Crystal record: SrBeSbH (P3m1)

This crystal was modelled from CaBeSbH (P3m1; itself a constructed crystal) by replacing Ca by Sr.

VASP relaxed the cell in r2SCAN, with PBE PAW potentials (H, Be, Sr_sv, Sb), a 520 eV cutoff, Gaussian smearing of 0.1 eV. That geometry also served for the hybrid HSE06 (VASP). A copy was also relaxed with PBEsol (Quantum ESPRESSO) and the machine-learned potential PET-OMAD-S.

Computing times, on virtual CPUs of a shared Intel Xeon server
Method | k-points | One run
r2SCAN (VASP) | 10×10×8 | not given
r2SCAN (GPAW) | 10×10×8 | 2.8 min on 2 CPUs
PBEsol (Quantum ESPRESSO) | 10×10×8 | not given
LAK (VASP) | 10×10×8 | not given
TASK (VASP) | 10×10×8 | not given
HSE06 (VASP) | 10×10×8 | not given
PET-OMAD-S | n/a | under 1 s on 1 CPU
One run is the wall time to compute the 4-atom cell from scratch, at fixed geometry with those k-points, plus any analysis of its bands, orbitals and charges, which differs between methods. HSE06 (VASP) takes its exact exchange from every second k-point along each axis.

Spin-orbit coupling is left out of the properties listed below, though the crystal holds Sb.

{"space_group": "P3m1 (No. 156)", "abc_angstrom": [4.245, 4.245, 4.935], "angles": [90, 90, 120], "sites": [["H", "1b", 0.3333, 0.6667, 0.0877], ["Be", "1b", 0.3333, 0.6667, 0.3828], ["Sr", "1a", 0, 0, 0.9851], ["Sb", "1c", 0.6667, 0.3333, 0.5092]]}

Sr has 3 H at 2.50 Å; Be has 1 H at 1.46 and 3 Sb at 2.53 Å.

At 0 K, r2SCAN finds no imaginary vibration at the zone centre.

Property | r2SCAN | HSE06 | PBEsol | PET-OMAD-S
Band gap (eV) | 1.72 | 1.96 | 1.40 | n/a
Formation energy (eV/atom) | −0.726 | n/a | −0.649 | −0.638
Volume per atom (Å³) | 19.26 | n/a | 18.38 | 18.38
Bulk modulus (GPa) | n/a | n/a | 53 | 50
Harmonic-mean electron mass (m_e) | 0.475 | n/a | 0.556 | n/a
Harmonic-mean hole mass (m_e) | 0.42 | n/a | 0.63 | n/a
Shear modulus (GPa) | n/a | n/a | 43 | 37

In r2SCAN the gap is indirect; the valence edge is mainly Sb p; the conduction edge is mainly Sr d and Be p.